Relaxed structures: I4/mmm Na3PaF8(001) on C2/c BiVO4(010)

1 cell of Na3PaF8(001) on 1 of BiVO4(010), with [010] along [001]; the film is strained by −4.6% and −4.8% in the plane and +4.5% along its normal. The learned potential PET-MAD placed the film on the substrate, for up to three pairs of terminations. DFT then relaxed up to 6 Å on each side of the interface, with the rest of the substrate held and the rest of the film rigid, and the same atoms of each slab alone.

The interface (8 Bi, 32 F, 12 Na, 32 O, 4 Pa and 8 V atoms), relaxed in r2SCAN+rVV10:
96
Lattice="5.1104 0 0 0.0016 5.1177 0 0 0 60.48" pbc="T T F"
O 2.017 1.145 7.51
O 0.517 3.979 7.515
V 1.276 0.001 8.452
Bi 3.841 2.563 8.486
O 2.606 4.291 9.338
O 5.075 0.831 9.358
O 2.585 1.801 10.297
O 5.09 3.321 10.29
V 1.279 2.558 11.193
Bi 3.837 5.117 11.195
O 0.594 1.327 12.139
O 1.96 3.794 12.133
O 3.12 1.288 13.241
O 4.547 3.829 13.241
Bi 1.278 0 14.158
V 3.834 2.559 14.163
O 0 1.835 15.079
O 2.557 3.282 15.079
O 2.556 0.724 16.117
O 0.001 4.394 16.117
V 3.833 0 17.033
Bi 1.278 2.559 17.038
O 4.546 1.271 17.955
O 3.121 3.847 17.955
O 1.991 1.271 19.023
O 0.566 3.847 19.023
V 1.278 0 19.945
Bi 3.834 2.559 19.94
O 0.001 0.724 20.861
O 2.556 4.394 20.861
O 2.555 1.835 21.899
O 0.001 3.282 21.899
Bi 3.833 0 22.82
V 1.278 2.559 22.815
O 0.565 1.288 23.737
O 1.992 3.83 23.737
O 3.155 1.319 24.868
O 4.516 3.799 24.851
V 3.83 2.568 25.798
Bi 1.277 5.113 25.793
O 0.028 1.808 26.706
O 2.526 3.304 26.692
O 0.025 4.302 27.63
O 2.46 0.793 27.685
V 3.831 0.007 28.538
Bi 1.216 2.529 28.529
O 4.579 1.227 29.425
O 3.182 3.955 29.492
Na 3.841 2.531 31.298
F 2.357 1.276 32.241
F 0.215 3.773 32.258
F 5.011 1.31 32.57
F 2.668 3.738 32.575
Pa 1.29 2.517 33.722
Na 3.852 5.074 33.756
F 2.589 1.262 34.944
F 5.102 3.762 34.955
F 0.108 1.28 35.112
F 2.475 3.743 35.116
Na 3.847 2.507 36.485
Na 1.292 5.071 36.494
F 2.437 1.038 38.022
F 4.941 1.361 38.019
F 2.761 3.65 38.022
F 0.155 3.974 38.022
Na 1.295 2.506 39.306
Pa 3.852 5.066 39.307
F 2.448 1.046 40.596
F 4.944 1.361 40.589
F 2.756 3.658 40.597
F 0.154 3.975 40.592
Na 3.851 2.508 42.103
Na 1.3 5.065 42.102
F 0.205 1.091 43.617
F 2.709 1.415 43.617
F 4.993 3.597 43.617
F 2.386 3.919 43.614
Pa 1.296 2.507 44.902
Na 3.851 5.065 44.901
F 0.2 1.099 46.192
F 2.708 1.417 46.188
F 5.004 3.605 46.192
F 2.39 3.92 46.184
Na 3.858 2.506 47.721
Na 1.303 5.071 47.72
F 0.001 1.206 49.177
F 2.602 1.2 49.176
F 0.008 3.814 49.178
F 2.606 3.809 49.178
Na 1.308 2.509 50.478
Pa 3.86 5.066 50.489
F 2.625 1.214 51.811
F 5.106 1.212 51.807
F 2.62 3.804 51.818
F 5.105 3.805 51.813
Na 1.308 5.072 52.902

The strained slab of I4/mmm Na3PaF8(001) alone (32 F, 12 Na and 4 Pa atoms), relaxed in r2SCAN+rVV10:
48
Lattice="5.1104 0 0 0.0016 5.1177 0 0 0 35.84" pbc="T T F"
Na 3.849 2.502 7.121
F 0.059 1.257 8.245
F 0.053 3.749 8.249
F 2.531 3.749 8.245
F 2.536 1.258 8.253
Pa 1.293 2.504 9.553
Na 3.849 5.063 9.551
F 0.052 1.253 10.851
F 2.544 1.266 10.856
F 0.042 3.744 10.854
F 2.534 3.757 10.851
Na 3.846 2.506 12.308
Na 1.294 5.064 12.305
F 2.434 1.039 13.838
F 4.937 1.362 13.835
F 2.758 3.651 13.839
F 0.151 3.975 13.838
Na 1.292 2.507 15.123
Pa 3.849 5.067 15.123
F 2.445 1.048 16.413
F 4.941 1.362 16.405
F 2.752 3.659 16.414
F 0.151 3.977 16.409
Na 3.848 2.509 17.919
Na 1.297 5.066 17.918
F 0.202 1.093 19.434
F 2.706 1.416 19.433
F 4.99 3.598 19.433
F 2.383 3.921 19.43
Pa 1.292 2.509 20.718
Na 3.848 5.066 20.718
F 0.196 1.1 22.009
F 2.705 1.418 22.004
F 5.001 3.607 22.008
F 2.387 3.921 22
Na 3.855 2.508 23.538
Na 1.3 5.072 23.537
F 2.598 1.201 24.993
F 5.108 1.207 24.994
F 0.005 3.815 24.995
F 2.603 3.81 24.995
Na 1.304 2.51 26.294
Pa 3.857 5.067 26.305
F 2.622 1.215 27.628
F 5.102 1.213 27.623
F 2.617 3.805 27.634
F 5.101 3.806 27.63
Na 1.304 5.073 28.719

The interface (8 Bi, 32 F, 12 Na, 32 O, 4 Pa and 8 V atoms), relaxed in r2SCAN+rVV10:
96
Lattice="5.1104 0 0 0.0016 5.1177 0 0 0 60.48" pbc="T T F"
O 2.406 1.825 7.561
O 0.123 3.327 7.59
V 1.275 2.559 8.517
Bi 3.843 5.098 8.548
O 0.452 1.229 9.403
O 2.111 3.873 9.414
O 3.075 1.259 10.359
O 4.592 3.86 10.36
Bi 1.28 0.001 11.263
V 3.83 2.558 11.259
O 5.068 1.871 12.199
O 2.597 3.245 12.204
O 2.556 0.724 13.291
O 0.001 4.394 13.291
V 3.833 0 14.207
Bi 1.278 2.559 14.212
O 4.546 1.271 15.129
O 3.121 3.847 15.129
O 1.991 1.271 16.196
O 0.566 3.847 16.196
V 1.278 0 17.118
Bi 3.834 2.559 17.113
O 0.001 0.724 18.034
O 2.556 4.394 18.034
O 2.555 1.835 19.073
O 0.001 3.282 19.073
Bi 3.833 0 19.994
V 1.278 2.559 19.989
O 0.565 1.288 20.911
O 1.992 3.83 20.911
O 3.12 1.288 21.979
O 4.547 3.829 21.979
Bi 1.278 0 22.895
V 3.834 2.559 22.9
O 0 1.835 23.816
O 2.557 3.282 23.816
O 2.591 0.687 24.921
O 5.072 4.433 24.901
Bi 1.267 2.569 25.845
V 3.841 0.01 25.851
O 4.568 1.313 26.746
O 3.074 3.827 26.762
O 0.449 3.837 27.672
O 2.059 1.401 27.752
V 1.266 0.019 28.583
Bi 3.788 2.655 28.589
O 0.098 0.656 29.542
O 2.486 4.376 29.468
Na 3.718 0.082 31.319
F 2.295 1.369 32.291
F 0.018 3.954 32.335
F 4.926 1.343 32.512
F 2.487 3.991 32.534
Pa 1.156 0.123 33.712
Na 3.719 2.68 33.751
F 2.438 1.376 34.959
F 4.982 4.007 34.977
F 5.067 1.369 35.072
F 2.357 4.012 35.085
Na 3.708 0.138 36.473
Na 1.144 2.697 36.475
F 4.789 1.292 38.002
F 2.286 1.615 38.005
F 0.003 3.797 38.005
F 2.61 4.121 38.006
Na 1.143 0.147 39.29
Pa 3.7 2.705 39.29
F 4.793 1.292 40.572
F 2.297 1.607 40.58
F 0.003 3.795 40.576
F 2.604 4.113 40.581
Na 3.699 0.145 42.086
Na 1.148 2.705 42.085
F 2.558 1.238 43.6
F 0.054 1.562 43.601
F 2.235 3.851 43.597
F 4.842 4.174 43.6
Pa 1.144 0.146 44.885
Na 3.699 2.706 44.885
F 2.557 1.236 46.171
F 0.048 1.554 46.176
F 2.239 3.851 46.167
F 4.853 4.165 46.175
Na 3.706 0.146 47.705
Na 1.151 2.7 47.704
F 4.96 1.447 49.16
F 2.45 1.453 49.159
F 2.455 3.962 49.161
F 4.967 3.957 49.162
Na 1.156 0.144 50.461
Pa 3.708 2.705 50.472
F 2.474 1.439 51.795
F 4.954 1.441 51.79
F 2.469 3.967 51.801
F 4.953 3.966 51.796
Na 1.156 2.699 52.886
